Relaxed structures from a DFT study of Mg substituting for Al at the (112)[1-10] symmetric tilt grain boundary in θ-CuAl2

They can include metastable forms and reference structures, such as a clean host or a free molecule. Learned potentials proposed many of the starting structures, and made any amorphous part.

A slab (Al91Cu46Mg), relaxed in r2SCAN with the first 26 atoms held:
138
Lattice="8.4873 4.8752 0 0 9.7504 0 0 0 36.73" pbc="T T F"
Al 4.653 9.861 16.33
Cu 5.326 12.283 16.344
Cu 1.134 2.365 16.442
Cu 1.128 7.278 16.404
Cu 5.34 7.372 16.353
Al 7.498 8.501 16.944
Al 7.402 13.268 17.236
Al 3.289 3.054 17.622
Al 3.202 7.982 17.62
Al 0.022 5.878 18.091
Al 8.321 5.877 18.073
Cu 2.542 5.522 18.235
Cu 2.274 10.495 18.33
Al 5.314 6.227 18.544
Cu 5.461 8.673 18.502
Al 5.428 11.358 18.605
Al 1.071 3.484 19.176
Al 1.094 8.432 19.334
Cu 7.394 7.242 19.864
Cu 7.496 12.094 19.878
Cu 3.29 2.313 19.969
Cu 3.291 7.186 19.957
Al 6.75 4.679 20.083
Al 3.899 9.619 20.14
Al 6.899 9.654 20.135
Al 3.986 4.658 20.159
Al 3.207 8.313 6.542
Al 3.2 3.48 6.976
Cu 3.199 6.041 7.183
Al 7.556 6.229 7.542
Al 7.323 11.101 7.536
Al 1.126 4.961 7.654
Al 5.259 4.967 7.693
Cu 1.133 7.434 7.791
Cu 5.27 7.441 7.807
Cu 1.137 2.537 7.917
Cu 5.264 12.293 7.93
Al 1.75 9.944 7.953
Al 4.642 9.948 7.976
Al 7.391 8.647 8.603
Al 7.491 13.517 8.594
Al 3.204 7.394 9.35
Al 3.205 2.398 9.469
Cu 1.095 3.788 10.001
Cu 5.314 3.794 10.025
Al 0.334 6.22 10.019
Al 6.066 6.237 10.046
Cu 1.068 8.615 10.009
Cu 5.326 8.625 10.04
Al 0.317 1.346 10.062
Al 6.085 11.107 10.08
Al 3.202 5.054 10.679
Al 3.195 9.832 10.71
Al 7.442 8.579 11.434
Al 7.438 13.451 11.436
Al 1.839 2.513 12.095
Cu 1.077 4.946 12.099
Cu 5.317 4.961 12.13
Al 1.843 7.389 12.086
Al 4.543 7.404 12.113
Cu 1.065 9.82 12.104
Cu 5.323 9.84 12.147
Al 4.558 12.283 12.12
Al 7.441 6.228 12.745
Al 7.441 11.097 12.754
Al 3.196 4.879 13.523
Al 3.191 9.727 13.518
Al 0.258 3.645 14.148
Cu 1.066 1.268 14.18
Al 6.097 3.704 14.21
Cu 1.061 6.144 14.173
Cu 5.325 6.171 14.212
Al 0.272 8.526 14.164
Al 6.089 8.586 14.227
Cu 5.315 11.036 14.23
Al 3.188 2.526 14.852
Al 3.193 7.404 14.864
Al 7.442 5.954 15.543
Al 7.453 10.949 15.559
Al 1.781 4.774 16.069
Al 1.819 9.681 16.083
Al 4.599 4.946 16.24
Al 1.143 1.109 20.706
Al 1.176 5.892 20.702
Al 5.38 7.304 21.397
Al 5.401 12.12 21.382
Cu 7.507 6.044 22.042
Al 2.461 3.54 22.122
Cu 3.277 6.023 22.124
Al 2.491 8.42 22.136
Al 8.29 8.431 22.107
Cu 7.538 10.922 22.116
Al 8.31 13.324 22.068
Cu 3.271 10.9 22.15
Al 5.395 4.734 22.727
Al 5.401 9.609 22.797
Al 1.143 1.223 23.534
Al 1.149 6.103 23.547
Cu 7.527 4.837 24.121
Al 4.025 2.391 24.225
Cu 3.243 4.819 24.188
Al 4.02 7.268 24.235
Al 6.757 7.267 24.191
Cu 3.281 9.693 24.218
Cu 7.512 9.703 24.21
Al 6.744 12.14 24.169
Al 1.124 3.567 24.84
Al 1.176 8.453 24.87
Al 5.371 4.894 25.478
Al 5.387 9.79 25.65
Al 8.359 6.104 26.217
Cu 7.555 13.339 26.184
Cu 3.258 3.628 26.296
Al 2.47 6.095 26.292
Cu 3.271 8.51 26.345
Cu 7.456 8.502 26.331
Al 2.571 10.961 26.325
Al 8.239 10.952 26.328
Al 5.359 7.232 26.933
Al 5.364 12.178 26.93
Al 1.128 3.525 27.544
Al 1.063 8.536 27.73
Al 6.533 4.931 27.851
Al 3.547 4.811 28.497
Cu 3.328 7.239 28.512
Cu 7.416 7.194 28.531
Cu 7.426 12.25 28.535
Cu 3.248 2.394 28.638
Al 3.343 9.669 28.622
Al 7.427 9.664 28.674
Al 1.161 6.137 28.902
Al 1.043 1.148 29.021
Cu 5.374 8.562 29.301
Al 5.375 11.068 29.522
Cu 5.398 3.705 29.634
Al 5.367 6.226 29.87
Mg 1.317 3.642 30.302
Al 7.623 4.644 30.257

A slab (Al91Cu46Mg), relaxed in r2SCAN with the first 26 atoms held:
138
Lattice="8.4873 4.8752 0 0 9.7504 0 0 0 36.73" pbc="T T F"
Al 4.653 9.861 16.33
Cu 5.326 12.283 16.344
Cu 1.134 2.365 16.442
Cu 1.128 7.278 16.404
Cu 5.34 7.372 16.353
Al 7.498 8.501 16.944
Al 7.402 13.268 17.236
Al 3.289 3.054 17.622
Al 3.202 7.982 17.62
Al 0.022 5.878 18.091
Al 8.321 5.877 18.073
Cu 2.542 5.522 18.235
Cu 2.274 10.495 18.33
Al 5.314 6.227 18.544
Cu 5.461 8.673 18.502
Al 5.428 11.358 18.605
Al 1.071 3.484 19.176
Al 1.094 8.432 19.334
Cu 7.394 7.242 19.864
Cu 7.496 12.094 19.878
Cu 3.29 2.313 19.969
Cu 3.291 7.186 19.957
Al 6.75 4.679 20.083
Al 3.899 9.619 20.14
Al 6.899 9.654 20.135
Al 3.986 4.658 20.159
Al 3.205 8.315 6.52
Al 3.182 3.492 6.997
Mg 7.224 11.098 7.034
Cu 3.202 6.04 7.171
Al 7.554 6.206 7.577
Al 1.117 4.97 7.666
Al 5.265 4.958 7.69
Cu 1.147 7.435 7.783
Cu 5.275 7.447 7.791
Cu 1.129 2.528 7.923
Al 1.736 9.928 7.949
Al 4.582 9.956 7.999
Cu 5.207 12.299 7.964
Al 7.391 8.662 8.601
Al 7.471 13.433 8.586
Al 3.206 7.41 9.326
Al 3.182 2.406 9.491
Cu 1.09 3.793 10.007
Cu 5.3 3.801 10.031
Al 0.308 6.219 10.002
Al 6.061 6.238 10.048
Cu 1.055 8.609 9.999
Cu 5.328 8.625 10.037
Al 6.095 11.103 10.04
Al 0.314 1.349 10.069
Al 3.193 5.076 10.683
Al 3.188 9.823 10.71
Al 7.438 8.588 11.435
Al 7.433 13.447 11.433
Al 1.844 2.513 12.1
Cu 1.073 4.945 12.105
Cu 5.314 4.963 12.132
Al 1.828 7.38 12.081
Al 4.533 7.407 12.115
Cu 1.061 9.815 12.102
Cu 5.32 9.842 12.142
Al 4.571 12.277 12.115
Al 7.439 6.228 12.747
Al 7.438 11.097 12.745
Al 3.193 4.883 13.524
Al 3.191 9.722 13.515
Cu 1.068 1.265 14.179
Al 0.257 3.643 14.151
Al 6.097 3.705 14.211
Cu 1.058 6.143 14.179
Cu 5.323 6.171 14.213
Al 0.271 8.524 14.164
Al 6.083 8.586 14.226
Cu 5.312 11.034 14.231
Al 3.189 2.524 14.851
Al 3.19 7.403 14.861
Al 7.442 5.954 15.541
Al 7.45 10.953 15.556
Al 1.78 4.773 16.072
Al 1.815 9.68 16.085
Al 4.6 4.947 16.242
Al 1.143 1.102 20.707
Al 1.185 5.896 20.693
Al 5.376 7.289 21.393
Al 5.402 12.126 21.386
Cu 7.509 6.039 22.043
Al 2.464 3.542 22.135
Cu 3.275 6.016 22.137
Al 2.487 8.416 22.136
Al 8.301 8.425 22.088
Cu 7.55 10.931 22.091
Al 8.311 13.327 22.07
Cu 3.27 10.902 22.158
Al 5.394 4.734 22.74
Al 5.396 9.607 22.74
Al 1.134 1.23 23.541
Al 1.153 6.109 23.551
Cu 7.522 4.836 24.133
Cu 3.242 4.812 24.216
Al 6.739 7.263 24.15
Cu 3.243 9.691 24.222
Cu 7.525 9.707 24.15
Al 6.741 12.142 24.151
Al 4.001 2.395 24.256
Al 4 7.268 24.252
Al 1.144 3.571 24.908
Al 1.145 8.451 24.907
Al 5.358 4.921 25.487
Al 5.358 9.795 25.487
Al 8.347 6.107 26.235
Cu 7.5 8.462 26.22
Al 8.345 10.982 26.244
Cu 7.502 13.341 26.211
Cu 3.227 3.639 26.36
Al 2.526 6.095 26.351
Cu 3.232 8.515 26.361
Al 2.53 10.969 26.356
Al 5.306 7.293 26.992
Al 5.307 12.174 26.991
Al 1.039 3.645 27.782
Al 6.477 5.005 27.849
Al 1.039 8.52 27.778
Al 6.466 9.879 27.85
Cu 7.355 7.358 28.541
Cu 7.355 12.231 28.537
Cu 3.257 2.39 28.595
Al 3.433 4.83 28.609
Cu 3.255 7.265 28.593
Al 3.427 9.703 28.62
Al 1.003 1.22 28.953
Al 1.005 6.096 28.955
Cu 5.362 3.728 29.608
Cu 5.361 8.603 29.613
Al 5.338 6.232 29.931
Al 5.335 11.108 29.939
Al 7.638 4.587 30.192
Al 7.633 9.476 30.195
